Relaxed structures from a DFT study of interstitial H in amorphous In-Zn oxide (In:Zn = 1:2)

They can include metastable forms and reference structures, such as a clean host or a free molecule. Learned potentials proposed many of the starting structures, and made any amorphous part.

A periodic cell (HIn24O84Zn48, charge +1), relaxed in r2SCAN:
157
Lattice="12.5277 0 0 0 12.5277 0 0 0 12.5277" pbc="T T T"
Zn 0.371 5.583 0.047
In 5.231 1.121 0.266
Zn 10.062 2.447 0.35
O 2.009 6.793 0.336
O 5.414 3.361 0.535
Zn 4.558 7.923 0.484
O 6.562 8.585 0.533
O 11.406 9.273 0.761
O 1.356 12.313 0.8
O 7.209 1.328 0.908
O 8.904 7.037 0.858
O 8.96 3.95 1.042
O 8.499 11.134 1.06
In 2.821 2.885 1.188
Zn 12.188 0.317 1.449
Zn 5.063 5.245 1.383
In 0.937 9.724 1.578
O 3.085 10.371 1.715
O 11.044 1.82 1.886
In 7.08 3.215 1.936
O 12.505 5.238 1.929
Zn 10.309 10.497 1.864
O 3.958 1.18 2.003
Zn 12.287 3.34 2.106
Zn 7.911 8.391 2.082
Zn 8.761 5.621 2.247
O 3.48 4.568 2.282
O 4.164 7.363 2.316
Zn 2.6 12.255 2.256
O 1.295 2.211 2.401
O 6.758 5.34 2.393
In 2.158 6.334 2.4
In 7.936 0.158 2.455
O 12.135 11.088 2.566
O 1.647 8.361 3.042
Zn 3.592 9.089 3.139
O 9.345 9.318 3.109
O 6.115 12.156 3.217
O 8.406 2.192 3.331
Zn 5.646 6.717 3.48
O 9.653 12.228 3.493
O 6.721 8.252 3.565
O 5.839 2.95 3.806
O 9.86 5.867 3.761
In 4.768 1.15 3.938
Zn 10.264 7.889 3.944
In 10.386 1.672 4.013
Zn 4.169 4.085 4.059
In 11.997 5.424 4.081
O 1.96 12.433 4.142
O 11.91 3.218 4.183
O 1.609 5.48 4.237
In 1.173 1.915 4.489
Zn 9.199 10.709 4.575
Zn 5.821 10.881 4.603
In 12.458 11.272 4.563
O 11.901 7.451 4.751
O 3.285 2.532 4.918
Zn 1.051 8.308 4.942
O 4.291 9.682 4.857
O 4.57 5.816 4.955
In 7.591 2.862 5.133
Zn 7.49 8.617 5.232
O 11.828 0.604 5.264
O 7.538 4.882 5.628
O 1.21 10.1 5.593
O 7.51 10.627 5.623
O 4.709 12.373 5.561
O 9.196 7.88 5.661
Zn 2.634 5.807 5.803
O 10.716 10.512 5.785
In 2.912 11.293 5.757
O 9.622 2.555 5.907
In 9.339 5.823 5.98
O 11.293 5.16 6.169
Zn 11.519 3.255 6.445
O 0.874 2.552 6.525
In 5.96 5.921 6.485
O 1.574 7.25 6.573
O 6.935 1.689 6.69
O 6.421 7.946 6.723
Zn 4.705 8.864 6.702
Zn 10.223 8.952 6.877
Zn 11.101 12.098 6.86
In 2.916 2.68 7.016
Zn 12.338 6.562 7.05
Zn 5.356 0.558 7.206
O 2.447 0.37 7.45
O 2.998 4.762 7.398
O 3.39 10.044 7.469
Zn 9.223 1.995 7.748
In 7.685 11.123 7.669
Zn 6.353 3.042 8.004
Zn 2.378 8.202 8.006
O 9.405 12.454 7.955
O 4.601 2.142 8.121
O 8.894 6.31 8.08
O 11.453 8.06 8.08
O 0.056 11.659 8.056
O 4.214 7.463 8.198
O 8.758 9.47 8.175
In 0.582 1.251 8.268
O 11.201 2.286 8.301
O 6.08 4.95 8.268
Zn 7.656 7.819 8.348
O 5.927 11.719 8.444
In 2.165 11.175 8.734
O 12.226 5.284 8.767
Zn 4.189 5.568 8.827
Zn 12.077 9.817 8.787
H 9.748 12.192 8.832
Zn 1.562 4.927 8.889
O 8.042 2.899 9.021
O 1.897 2.917 9.228
Zn 8.111 4.906 9.186
O 1.372 9.243 9.292
Zn 11.252 3.702 9.645
In 10.785 6.712 9.602
Zn 4.77 8.188 9.903
O 2.357 6.368 9.973
O 6.653 8.161 9.974
In 3.862 2.345 10.063
Zn 9.209 9.678 10.1
O 10.924 10.532 10.118
Zn 5.218 11.999 10.187
O 4.246 4.333 10.348
O 9.914 4.92 10.262
O 0.597 0.858 10.382
O 3.223 11.759 10.405
Zn 7.655 1.766 10.564
O 5.784 1.387 10.682
O 9.414 7.886 10.828
O 7.999 11.078 10.759
Zn 11.324 0.992 11.042
Zn 0.987 2.803 11.057
O 7.44 5.25 11.066
In 1.562 8.003 11.096
O 9.324 1.384 11.352
O 12.067 6.935 11.407
O 3.776 8.747 11.416
O 11.605 2.956 11.506
Zn 5.78 4.475 11.469
Zn 1.949 0.161 11.602
Zn 3.098 5.5 11.62
In 7.495 7.26 11.655
Zn 11.929 10.476 11.729
O 3.233 1.694 11.937
Zn 9.142 4.766 11.923
Zn 9.248 12.032 11.941
O 1.264 9.866 12.029
O 4.955 6.175 12.228
Zn 3.339 10.495 12.206
O 5.16 11.556 12.177
O 1.75 4.093 12.262
In 6.881 10.489 12.4
O 11.124 12.132 12.441
Zn 10.571 7.758 12.501

A periodic cell (HIn24O84Zn48, charge +1), relaxed in HSE06:
157
Lattice="12.5277 0 0 0 12.5277 0 0 0 12.5277" pbc="T T T"
Zn 0.374 5.586 0.075
In 5.234 1.138 0.259
Zn 10.072 2.453 0.343
O 1.99 6.793 0.358
O 5.467 3.362 0.509
Zn 4.581 7.905 0.494
O 6.589 8.591 0.513
O 8.912 7.011 0.835
O 11.402 9.273 0.777
O 1.373 12.372 0.776
O 7.193 1.308 0.932
O 8.956 3.941 1.024
O 8.48 11.137 1.084
In 2.801 2.872 1.191
Zn 12.191 0.311 1.435
Zn 5.072 5.196 1.382
In 0.927 9.695 1.591
O 3.052 10.378 1.728
O 11.05 1.82 1.888
In 7.095 3.199 1.929
O 12.482 5.228 1.944
Zn 10.31 10.503 1.878
O 3.964 1.192 1.999
Zn 12.291 3.332 2.133
Zn 7.924 8.389 2.075
Zn 8.764 5.602 2.246
O 3.479 4.547 2.277
O 4.16 7.371 2.329
Zn 2.585 12.269 2.25
O 1.307 2.222 2.43
O 6.76 5.313 2.396
In 2.18 6.333 2.405
In 7.924 0.157 2.474
O 12.158 11.086 2.564
O 1.636 8.347 3.041
Zn 3.574 9.097 3.145
O 9.357 9.309 3.112
O 6.115 12.168 3.238
O 8.415 2.187 3.327
Zn 5.646 6.705 3.463
O 9.643 12.229 3.492
O 6.748 8.215 3.56
O 5.85 2.93 3.798
O 9.871 5.865 3.756
In 4.763 1.153 3.933
In 10.391 1.662 4.004
Zn 10.263 7.873 3.956
Zn 4.183 4.07 4.053
In 12.004 5.424 4.083
O 11.915 3.208 4.201
O 1.611 5.501 4.229
O 1.964 12.443 4.151
In 1.184 1.909 4.5
Zn 9.212 10.703 4.576
Zn 5.812 10.899 4.622
In 12.467 11.283 4.552
O 11.897 7.434 4.781
O 3.29 2.534 4.933
Zn 1.043 8.303 4.948
O 4.292 9.685 4.86
O 4.586 5.796 4.96
In 7.601 2.844 5.121
O 11.827 0.594 5.248
Zn 7.481 8.61 5.233
O 7.576 4.858 5.608
O 1.219 10.109 5.553
O 7.511 10.62 5.62
O 4.688 12.385 5.556
O 9.188 7.869 5.664
Zn 2.638 5.815 5.802
O 10.728 10.504 5.782
In 2.909 11.294 5.761
O 9.621 2.521 5.893
In 9.352 5.822 5.974
O 11.29 5.147 6.163
Zn 11.523 3.237 6.423
In 6.01 5.898 6.441
O 0.886 2.526 6.529
O 1.575 7.25 6.583
O 6.912 1.701 6.667
O 6.4 7.92 6.707
Zn 4.677 8.841 6.701
Zn 10.208 8.947 6.879
Zn 11.111 12.088 6.854
In 2.914 2.686 7.021
Zn 12.321 6.575 7.036
Zn 5.344 0.565 7.204
O 2.974 4.758 7.396
O 2.446 0.362 7.469
O 3.375 10.051 7.462
Zn 9.238 1.992 7.741
In 7.68 11.124 7.65
O 9.395 12.443 7.94
Zn 6.349 3.039 7.991
Zn 2.361 8.19 8.035
O 4.587 2.147 8.126
O 8.872 6.301 8.056
O 11.44 8.065 8.092
O 0.063 11.666 8.056
O 6.069 4.946 8.221
O 4.199 7.483 8.226
O 8.738 9.48 8.169
In 0.591 1.25 8.274
O 11.209 2.283 8.294
Zn 7.645 7.817 8.331
O 5.951 11.74 8.443
In 2.171 11.172 8.736
O 12.219 5.294 8.765
Zn 4.198 5.571 8.786
Zn 12.087 9.819 8.803
H 9.736 12.18 8.811
Zn 1.556 4.937 8.893
O 8.044 2.901 9.005
O 1.901 2.922 9.239
Zn 8.122 4.909 9.186
O 1.376 9.253 9.317
Zn 11.235 3.712 9.634
In 10.809 6.714 9.616
Zn 4.772 8.201 9.923
O 2.332 6.382 9.989
O 6.654 8.162 9.965
In 3.87 2.382 10.064
Zn 9.213 9.696 10.087
O 10.931 10.535 10.125
Zn 5.212 12.014 10.188
O 4.255 4.358 10.325
O 9.913 4.943 10.269
O 0.594 0.865 10.371
O 3.222 11.736 10.41
Zn 7.657 1.767 10.544
O 5.782 1.396 10.678
O 9.437 7.902 10.817
O 7.996 11.061 10.796
Zn 11.318 0.984 11.033
Zn 0.975 2.809 11.056
O 7.434 5.301 11.052
In 1.565 8.005 11.12
O 9.313 1.377 11.355
O 12.072 6.936 11.418
O 3.779 8.745 11.444
O 11.594 2.948 11.485
Zn 5.779 4.515 11.457
Zn 1.966 0.191 11.576
Zn 3.081 5.499 11.616
In 7.534 7.304 11.627
Zn 11.921 10.478 11.747
O 3.254 1.72 11.928
Zn 9.118 4.826 11.934
Zn 9.231 12.041 11.967
O 1.252 9.851 12.058
Zn 3.329 10.492 12.221
O 5.163 11.57 12.187
O 1.747 4.085 12.274
O 4.908 6.152 12.253
In 6.871 10.511 12.426
O 11.115 12.136 12.443
Zn 10.583 7.762 12.501

A periodic cell (HIn24O84Zn48, charge +1), relaxed in r2SCAN:
157
Lattice="12.5277 0 0 0 12.5277 0 0 0 12.5277" pbc="T T T"
O 10.903 11.934 0.137
Zn 10.32 2.607 0.194
In 5.37 1.026 0.267
O 2.291 6.791 0.292
O 9.03 6.657 0.444
Zn 4.184 7.75 0.445
O 5.549 3.3 0.6
O 6.675 8.675 0.62
O 7.414 1.201 0.848
O 11.397 9.132 0.842
O 1.359 12.357 0.781
O 9.01 3.906 0.968
O 8.3 10.964 1.097
In 2.964 2.827 1.208
Zn 12.172 0.286 1.419
Zn 5.165 5.252 1.438
In 0.951 9.688 1.587
O 3.08 10.359 1.687
O 11.162 1.882 1.818
Zn 10.338 10.561 1.789
In 7.238 3.186 1.93
O 0.093 5.255 1.899
O 4.066 1.126 2.012
Zn 12.445 3.339 2.139
Zn 8.833 5.676 2.153
Zn 7.714 9.121 2.177
Zn 2.614 12.272 2.235
O 3.582 4.539 2.292
In 2.14 6.216 2.348
O 4.207 7.297 2.339
O 6.853 5.398 2.439
O 1.438 2.223 2.463
In 7.896 0.067 2.551
O 12.201 11.06 2.569
O 1.659 8.275 2.986
Zn 3.585 9.016 3.074
O 9.412 9.368 3.093
O 6.046 12.103 3.176
O 8.444 2.118 3.354
O 9.749 12.229 3.369
Zn 5.772 6.856 3.465
O 9.902 5.944 3.691
O 6.608 8.578 3.674
O 5.938 2.907 3.82
Zn 10.304 7.929 3.93
In 4.816 1.118 4.015
In 10.459 1.69 3.953
Zn 4.336 4.107 4.07
In 12.012 5.444 4.068
O 1.995 12.405 4.137
O 11.975 3.242 4.188
O 1.634 5.49 4.254
Zn 5.774 10.66 4.398
In 1.244 1.886 4.518
Zn 9.302 10.747 4.539
In 12.455 11.289 4.573
O 11.928 7.459 4.801
O 4.211 9.565 4.836
O 3.376 2.561 4.946
Zn 1.117 8.284 4.896
O 4.697 5.85 4.987
O 11.874 0.639 5.24
In 7.676 2.805 5.186
Zn 7.511 8.732 5.354
O 7.525 10.762 5.394
O 7.638 4.846 5.649
O 9.223 7.965 5.637
O 1.168 10.065 5.589
O 4.7 12.254 5.562
In 2.92 11.138 5.66
Zn 2.739 5.885 5.757
O 10.748 10.593 5.802
O 9.702 2.525 5.901
In 9.356 5.921 6.002
O 11.28 5.197 6.154
Zn 11.583 3.295 6.423
O 0.954 2.523 6.546
In 6.109 5.941 6.533
O 6.934 1.432 6.58
O 1.639 7.278 6.574
Zn 4.735 8.842 6.747
O 6.457 7.991 6.809
Zn 12.313 6.723 6.925
Zn 10.056 9.136 6.941
Zn 11.039 12.201 6.899
In 2.965 2.833 7.006
In 7.511 11.872 7.156
Zn 4.627 0.305 7.409
O 3.011 4.861 7.422
O 2.576 0.303 7.533
O 3.394 9.982 7.463
Zn 9.429 1.997 7.811
O 9.392 0.022 7.913
Zn 6.408 2.782 7.972
O 11.378 8.191 8.032
O 8.563 9.89 8.034
O 4.575 2.152 8.137
O 8.739 6.492 8.078
Zn 2.421 8.07 8.12
O 0.091 11.74 8.066
O 6.079 4.764 8.194
In 0.663 1.288 8.337
O 11.337 2.41 8.317
O 4.319 7.457 8.325
O 5.856 11.736 8.398
Zn 7.733 8.183 8.523
O 12.236 5.393 8.679
In 2.182 11.087 8.744
Zn 1.541 4.975 8.839
Zn 4.291 5.538 8.839
Zn 12.074 9.894 8.75
O 8.087 2.835 8.953
Zn 8.061 4.913 9.099
O 1.91 2.921 9.281
O 1.323 9.202 9.286
Zn 9.195 11.114 9.398
In 10.806 6.757 9.522
Zn 11.282 3.808 9.652
O 2.341 6.387 9.937
Zn 4.862 8.309 9.937
In 3.898 2.377 10.109
O 9.86 4.994 10.122
O 10.97 10.766 10.141
Zn 5.283 12.069 10.168
O 6.751 8.534 10.28
Zn 7.826 1.566 10.446
O 4.27 4.378 10.424
H 9.892 9.042 10.439
O 3.209 11.748 10.412
O 0.453 0.926 10.51
O 5.869 1.456 10.681
O 9.634 8.145 10.708
Zn 11.193 0.27 10.83
O 7.977 11.723 10.767
O 7.404 5.242 10.947
Zn 0.909 2.768 11.117
In 1.518 7.965 11.12
O 9.618 1.451 11.257
O 12.118 6.857 11.402
O 3.748 8.776 11.389
Zn 5.847 4.365 11.516
Zn 1.965 0.174 11.586
O 11.726 3.596 11.636
Zn 3.005 5.408 11.556
Zn 11.801 10.322 11.839
Zn 9.154 4.913 11.874
In 7.208 7.12 11.869
In 6.998 10.293 11.927
O 3.352 1.625 11.956
O 1.174 9.825 12.032
O 5.278 11.49 12.083
Zn 3.448 10.524 12.213
O 1.83 3.994 12.311
O 5.244 6.231 12.29
Zn 0.122 5.243 12.431
Zn 8.959 12.45 12.389
Zn 10.62 7.653 12.491

A periodic cell (HIn24O84Zn48, charge +1), relaxed in HSE06:
157
Lattice="12.5277 0 0 0 12.5277 0 0 0 12.5277" pbc="T T T"
Zn 10.602 7.696 0.015
O 10.89 11.944 0.147
Zn 10.315 2.614 0.193
In 5.37 1.052 0.263
O 2.331 6.756 0.302
O 9.036 6.652 0.412
Zn 4.211 7.715 0.464
O 5.562 3.315 0.586
O 6.726 8.672 0.611
O 1.368 12.418 0.756
O 7.399 1.204 0.857
O 8.993 3.919 0.898
O 11.392 9.159 0.883
O 8.286 10.985 1.132
In 2.974 2.829 1.219
Zn 12.177 0.292 1.403
Zn 5.187 5.247 1.453
In 0.939 9.696 1.619
O 3.052 10.375 1.688
O 11.18 1.902 1.812
Zn 10.334 10.599 1.819
In 7.249 3.191 1.904
O 0.129 5.25 1.936
O 4.078 1.132 2.004
Zn 8.838 5.656 2.12
Zn 12.474 3.331 2.172
Zn 7.721 9.126 2.201
Zn 2.598 12.302 2.222
O 3.602 4.529 2.307
O 6.872 5.381 2.44
In 2.175 6.207 2.366
O 4.218 7.283 2.363
O 1.474 2.234 2.493
In 7.889 0.088 2.558
O 12.22 11.086 2.583
O 1.651 8.263 2.973
Zn 3.573 9.015 3.048
O 9.428 9.378 3.107
O 6.061 12.115 3.206
O 8.473 2.134 3.313
O 9.736 12.242 3.375
Zn 5.768 6.848 3.529
O 9.952 5.957 3.637
O 6.62 8.574 3.684
O 5.954 2.874 3.789
In 10.473 1.686 3.942
Zn 10.323 7.937 3.937
In 4.816 1.123 4.007
Zn 4.4 4.116 4.098
In 12.048 5.45 4.077
O 1.99 12.422 4.135
O 11.992 3.242 4.196
O 1.658 5.546 4.277
Zn 5.784 10.653 4.404
In 1.262 1.891 4.535
Zn 9.31 10.754 4.551
In 12.458 11.297 4.583
O 11.939 7.449 4.834
O 4.197 9.576 4.794
Zn 1.14 8.262 4.912
O 3.392 2.569 4.952
In 7.69 2.787 5.138
O 4.775 5.832 5.062
O 11.873 0.634 5.236
Zn 7.498 8.744 5.385
O 7.534 10.772 5.406
O 7.653 4.819 5.476
O 1.188 10.066 5.544
O 9.213 7.941 5.626
In 2.935 11.128 5.582
O 4.674 12.296 5.562
Zn 2.801 5.883 5.781
O 10.764 10.573 5.805
O 9.711 2.507 5.866
In 9.35 5.881 5.876
O 11.256 5.186 6.144
Zn 11.584 3.275 6.397
O 6.996 1.433 6.545
O 0.966 2.518 6.552
In 6.314 5.966 6.579
O 1.661 7.262 6.606
O 6.341 8.06 6.772
Zn 4.606 8.828 6.79
Zn 12.296 6.723 6.898
Zn 10.054 9.101 6.939
Zn 11.042 12.174 6.909
In 2.985 2.773 7.004
In 7.503 11.899 7.137
O 2.978 4.802 7.43
O 3.504 10.216 7.427
Zn 4.547 0.196 7.452
O 2.526 0.377 7.621
Zn 9.416 1.971 7.768
O 8.263 6.382 7.786
Zn 6.396 2.714 7.939
O 9.381 12.522 7.908
O 8.566 9.844 8.025
O 6.005 4.657 8.106
O 11.374 8.167 8.063
O 0.09 11.73 8.083
O 4.562 2.094 8.164
O 11.326 2.41 8.302
Zn 2.311 7.79 8.321
In 0.653 1.296 8.355
O 4.27 7.452 8.385
O 5.912 11.796 8.428
Zn 7.629 8.19 8.46
O 12.264 5.401 8.67
Zn 4.331 5.48 8.748
In 2.179 11.07 8.727
Zn 1.546 4.894 8.836
Zn 12.088 9.889 8.771
O 8.094 2.833 8.925
Zn 8.024 4.9 9.058
O 1.89 2.924 9.33
O 1.343 9.192 9.309
Zn 9.165 11.066 9.392
Zn 11.216 3.846 9.592
In 11.055 6.802 9.669
O 2.222 6.419 9.94
O 9.849 5.137 10.009
Zn 4.859 8.296 9.98
In 3.896 2.405 10.109
O 10.96 10.757 10.151
Zn 5.287 12.095 10.186
O 6.749 8.502 10.275
Zn 7.825 1.618 10.445
O 4.241 4.414 10.413
H 9.965 9.049 10.43
O 3.194 11.722 10.419
O 0.413 0.943 10.514
O 5.876 1.482 10.697
O 9.732 8.15 10.702
Zn 11.162 0.252 10.816
O 7.988 11.668 10.793
O 7.4 5.24 10.909
Zn 0.847 2.782 11.121
In 1.562 8.003 11.21
O 9.602 1.45 11.261
O 3.743 8.773 11.434
Zn 5.83 4.395 11.506
Zn 2.946 5.387 11.524
O 12.171 6.887 11.511
Zn 1.964 0.213 11.55
O 11.668 3.662 11.593
Zn 9.167 4.944 11.797
O 3.368 1.652 11.949
In 7.225 7.119 11.85
Zn 11.783 10.335 11.867
In 6.993 10.313 11.978
O 1.153 9.837 12.074
O 5.281 11.506 12.094
Zn 3.449 10.545 12.223
O 1.802 3.972 12.332
O 5.3 6.239 12.308
Zn 8.946 12.447 12.387
Zn 0.128 5.226 12.483

A periodic cell (HIn24O84Zn48, charge -1), relaxed in r2SCAN:
157
Lattice="12.5277 0 0 0 12.5277 0 0 0 12.5277" pbc="T T T"
Zn 10.301 2.513 0.152
In 5.313 0.988 0.264
O 1.907 6.658 0.296
O 10.731 11.798 0.34
O 5.59 3.245 0.476
O 9.193 6.621 0.521
Zn 4.639 7.781 0.509
O 6.604 8.473 0.548
O 1.298 12.448 0.748
O 7.388 1.12 0.798
O 11.486 9.102 0.905
O 9.028 3.846 0.961
In 2.879 2.767 1.234
O 7.997 10.869 1.193
Zn 5.137 5.106 1.345
Zn 12.094 0.268 1.416
In 0.937 9.573 1.689
O 11.094 1.859 1.832
In 7.231 3.144 1.824
O 2.984 10.399 1.805
O 12.522 5.243 1.931
Zn 10.389 10.525 1.87
O 4.032 1.109 2.059
Zn 12.332 3.345 2.129
Zn 8.797 5.648 2.169
Zn 7.636 9.142 2.202
O 3.534 4.507 2.254
O 6.831 5.35 2.303
In 2.138 6.203 2.347
O 4.195 7.268 2.305
Zn 2.517 12.314 2.262
In 7.93 0.083 2.533
O 1.341 2.25 2.498
O 12.241 11.051 2.611
O 1.718 8.216 3.058
Zn 3.627 8.984 3.084
O 9.379 9.438 3.113
O 6.117 12.244 3.294
O 8.406 2.171 3.351
Zn 5.75 6.679 3.423
O 9.732 12.259 3.459
O 5.893 3.044 3.64
O 6.703 8.296 3.612
O 9.817 5.93 3.736
Zn 10.211 7.938 3.894
In 4.867 1.243 4.044
In 10.38 1.735 4.022
In 11.972 5.502 4.047
Zn 4.255 4.143 4.054
O 11.863 3.283 4.212
O 1.599 5.423 4.242
O 1.882 12.477 4.15
In 1.204 1.979 4.554
O 11.899 7.535 4.621
Zn 9.226 10.782 4.617
Zn 5.777 10.872 4.575
In 12.427 11.376 4.602
O 4.233 9.779 4.662
O 3.36 2.59 4.915
Zn 1.072 8.309 4.932
O 4.602 5.867 4.972
In 7.575 3.075 5.077
O 11.806 0.705 5.338
Zn 7.431 8.659 5.306
O 7.49 10.632 5.499
O 7.465 5.098 5.64
O 1.141 10.108 5.574
In 2.922 11.186 5.558
O 4.654 12.363 5.591
O 9.207 8.007 5.656
Zn 2.635 5.76 5.797
O 9.552 2.679 5.93
O 10.709 10.661 5.867
In 9.299 5.957 5.997
O 11.261 5.322 6.157
O 6.432 1.977 6.354
Zn 11.59 3.428 6.392
O 0.947 2.735 6.512
In 5.877 6.145 6.588
O 1.609 7.252 6.561
O 6.446 8.146 6.913
Zn 10.175 9.09 6.921
In 3.021 2.636 7.006
Zn 11.126 12.192 6.971
Zn 12.366 6.658 7.085
Zn 5.404 0.468 7.227
O 2.34 0.523 7.344
O 3.052 4.739 7.419
O 3.278 10.022 7.354
Zn 5.063 9.377 7.525
In 7.665 11.415 7.515
Zn 9.429 2.214 7.829
Zn 6.262 3.088 7.943
Zn 2.454 8.237 7.953
O 8.84 6.486 8.11
O 11.461 8.214 8.085
O 0.118 11.719 8.147
O 4.617 2.001 8.22
O 8.777 9.717 8.213
In 0.592 1.409 8.308
O 11.356 2.654 8.266
O 6.064 5.011 8.284
O 5.637 11.204 8.344
O 4.292 7.526 8.361
O 10.091 0.396 8.498
Zn 7.724 8.07 8.488
In 2.179 11.272 8.578
H 9.298 12.372 8.639
O 12.291 5.472 8.742
O 7.982 2.912 8.933
Zn 1.575 4.883 8.882
Zn 4.169 5.534 8.922
Zn 12.175 9.876 8.879
Zn 8.056 4.969 9.151
O 1.844 2.903 9.334
O 1.471 9.262 9.327
In 10.745 6.836 9.558
Zn 11.348 3.93 9.704
O 2.433 6.282 9.995
In 3.803 2.169 10.116
O 9.848 5.026 10.142
Zn 4.799 8.065 10.114
Zn 9.289 9.97 10.105
Zn 5.144 11.956 10.07
O 3.134 12.22 10.129
O 6.684 8.444 10.189
O 4.27 4.165 10.341
O 11.086 10.739 10.258
Zn 11.002 0.24 10.398
Zn 7.76 1.643 10.43
O 0.299 0.956 10.503
O 5.888 1.207 10.667
O 9.488 8.137 10.8
O 8.05 11.292 10.835
O 7.43 5.311 11.036
In 1.578 7.944 11.107
O 9.52 1.364 11.244
Zn 0.813 2.748 11.165
O 12.11 6.948 11.296
Zn 5.819 4.421 11.403
Zn 1.88 0.174 11.537
Zn 3.052 5.342 11.649
O 3.759 8.702 11.55
O 11.676 3.671 11.687
In 7.676 7.278 11.673
Zn 9.24 4.879 11.92
O 3.337 1.578 12.035
Zn 11.895 10.42 11.959
O 1.272 9.837 12.108
In 6.747 10.278 12.051
O 5.016 11.417 12.054
O 4.867 6.045 12.196
O 1.812 3.927 12.319
Zn 8.914 12.29 12.316
Zn 3.282 10.417 12.388
Zn 0.236 5.373 12.472
Zn 10.705 7.687 12.472

A periodic cell (HIn24O84Zn48, charge -1), relaxed in HSE06:
157
Lattice="12.5277 0 0 0 12.5277 0 0 0 12.5277" pbc="T T T"
Zn 10.313 2.547 0.14
In 5.329 1.018 0.24
O 1.873 6.652 0.302
O 10.706 11.815 0.34
O 5.626 3.238 0.452
O 9.156 6.645 0.524
Zn 4.657 7.8 0.52
O 6.63 8.492 0.552
O 1.307 0.067 0.75
O 7.405 1.095 0.805
O 9.012 3.852 0.934
O 11.42 9.103 0.918
In 2.861 2.725 1.222
O 8.04 10.86 1.322
Zn 12.079 0.265 1.394
Zn 5.123 5.073 1.365
In 0.902 9.558 1.63
O 2.937 10.4 1.676
O 11.099 1.876 1.826
In 7.239 3.143 1.82
O 12.517 5.235 1.949
Zn 10.355 10.538 1.88
O 4.043 1.115 2.026
Zn 12.354 3.335 2.16
Zn 8.782 5.652 2.17
Zn 2.526 12.285 2.225
O 3.521 4.473 2.253
O 6.822 5.315 2.314
In 2.139 6.189 2.333
O 4.181 7.262 2.306
Zn 7.689 9.096 2.257
O 1.373 2.279 2.549
In 7.927 0.11 2.568
O 12.248 11.051 2.572
O 1.684 8.218 2.999
Zn 3.584 9.018 2.968
O 9.417 9.44 3.179
O 8.424 2.187 3.327
O 6.127 12.287 3.338
Zn 5.724 6.675 3.413
O 9.717 12.28 3.492
O 5.892 3.002 3.63
O 6.769 8.214 3.634
O 9.836 5.933 3.722
Zn 10.227 7.925 3.941
In 10.397 1.735 4.011
Zn 4.256 4.106 4.042
In 4.832 1.234 4.051
In 11.976 5.484 4.052
O 1.924 12.441 4.144
O 11.881 3.268 4.235
O 1.601 5.469 4.232
O 4.272 9.772 4.538
In 1.218 1.924 4.563
Zn 5.792 10.907 4.603
In 12.431 11.344 4.554
O 11.894 7.488 4.715
Zn 9.225 10.801 4.655
Zn 1.086 8.259 4.888
O 3.361 2.572 4.954
O 4.619 5.824 4.97
In 7.578 3.006 5.066
O 11.86 0.678 5.272
Zn 7.429 8.669 5.334
O 1.142 10.073 5.492
O 7.483 10.634 5.538
In 2.944 11.065 5.475
O 7.521 5.025 5.624
O 4.586 12.35 5.601
O 9.196 7.982 5.679
Zn 2.653 5.777 5.789
O 9.555 2.606 5.898
O 10.736 10.661 5.866
In 9.319 5.939 5.984
O 11.256 5.277 6.147
O 6.402 1.946 6.328
Zn 11.628 3.398 6.389
O 0.972 2.632 6.527
In 5.955 6.098 6.516
O 1.612 7.248 6.549
O 6.402 8.101 6.892
Zn 10.136 9.108 6.931
Zn 11.21 12.197 6.936
In 3.022 2.665 7.039
Zn 12.325 6.701 7.025
Zn 5.306 0.472 7.252
O 3.256 10.025 7.313
O 3.024 4.753 7.423
Zn 5.04 9.35 7.587
In 7.619 11.437 7.575
O 2.46 0.609 7.717
Zn 9.462 2.2 7.806
Zn 6.302 3.094 7.893
Zn 2.427 8.227 7.954
O 8.835 6.459 8.074
O 11.431 8.231 8.08
O 0.179 11.722 8.125
O 4.641 2.082 8.236
O 6.057 5.017 8.227
O 8.722 9.704 8.21
O 11.385 2.665 8.27
O 10.146 0.397 8.441
In 0.62 1.428 8.382
O 4.259 7.587 8.413
O 5.576 11.209 8.377
Zn 7.702 8.03 8.457
H 9.355 12.369 8.533
In 2.206 11.225 8.623
O 12.275 5.514 8.715
O 8.01 2.926 8.891
Zn 1.56 4.943 8.889
Zn 4.181 5.592 8.872
Zn 12.171 9.891 8.872
Zn 8.068 4.975 9.142
O 1.437 9.227 9.314
O 1.844 2.979 9.39
In 10.752 6.852 9.551
Zn 11.347 3.97 9.685
O 2.415 6.309 10.014
In 3.85 2.329 10.114
O 9.854 5.056 10.145
O 6.678 8.376 10.142
Zn 9.248 9.976 10.088
Zn 5.114 11.94 10.137
Zn 4.793 8.09 10.167
O 11.051 10.759 10.225
O 4.307 4.282 10.336
Zn 10.983 0.249 10.366
Zn 7.758 1.638 10.359
O 3.089 11.7 10.418
O 0.287 0.98 10.506
O 5.878 1.224 10.641
O 9.495 8.145 10.787
O 8.054 11.268 10.925
O 7.436 5.361 11.011
In 1.548 7.943 11.107
O 9.521 1.396 11.209
Zn 0.824 2.788 11.175
O 12.092 6.946 11.3
Zn 5.841 4.485 11.431
Zn 1.846 0.216 11.507
In 7.685 7.325 11.647
O 3.728 8.691 11.587
O 11.692 3.696 11.678
Zn 3.051 5.381 11.66
O 3.353 1.572 11.94
Zn 9.212 4.923 11.915
Zn 11.8 10.396 11.944
O 1.161 9.811 12.08
O 5.098 11.47 12.134
O 4.866 6.051 12.25
In 6.788 10.356 12.225
Zn 3.221 10.485 12.199
O 1.852 3.922 12.348
Zn 8.916 12.369 12.323
Zn 0.229 5.376 12.488
Zn 10.688 7.68 12.464
